Relaxed point defects in Ti3N (P6322)

Each is one defect in a periodic cell, named by the atoms that it adds and removes. Nearby atoms may have rearranged, and its site needn't be the most stable one. Unless it was free, the lattice is the bulk crystal's, which may come from another functional.

One interstitial H atom (HN12Ti36), relaxed in r2SCAN with the lattice free:
49
Lattice="-7.7018 -4.4466 0 7.7018 -4.4466 0 0 0 9.6546" pbc="T T T"
N -5.131 -5.921 1.202
N 0.004 -5.927 1.202
N -2.558 -1.477 1.202
Ti 0.893 -7.334 2.415
Ti -1.676 -5.982 2.403
Ti 3.461 -5.981 2.408
Ti 5.918 -4.45 2.415
Ti -4.339 -4.439 2.403
Ti 0.797 -4.441 2.408
Ti -1.67 -2.904 2.403
Ti 3.462 -2.904 2.408
Ti 0.908 -1.541 2.415
H 0.006 -8.888 3.617
N -2.565 -7.404 3.617
N 2.577 -7.404 3.617
N 0.006 -2.964 3.617
Ti -0.882 -7.334 4.818
Ti -3.449 -5.981 4.826
Ti 1.687 -5.982 4.83
Ti -5.906 -4.45 4.818
Ti -0.785 -4.441 4.826
Ti 4.35 -4.439 4.83
Ti -3.45 -2.904 4.826
Ti 1.682 -2.904 4.83
Ti -0.896 -1.541 4.818
N -5.132 -5.924 6.031
N 0.007 -5.927 6.031
N 5.142 -5.921 6.031
Ti 0.896 -7.348 7.244
Ti -1.674 -5.983 7.235
Ti 3.465 -5.982 7.237
Ti -4.34 -4.44 7.235
Ti 0.793 -4.444 7.237
Ti 5.928 -4.441 7.244
Ti -1.671 -2.902 7.235
Ti 3.461 -2.899 7.237
Ti 0.895 -1.536 7.244
N -2.566 -7.404 8.444
N 2.577 -7.404 8.444
N 0.006 -2.965 8.444
Ti -0.884 -7.348 9.643
Ti -5.917 -4.441 9.643
Ti -0.884 -1.536 9.643
Ti -3.454 -5.982 9.651
Ti 1.685 -5.983 9.653
Ti -0.782 -4.444 9.651
Ti 4.352 -4.44 9.653
Ti -3.449 -2.899 9.651
Ti 1.682 -2.902 9.653
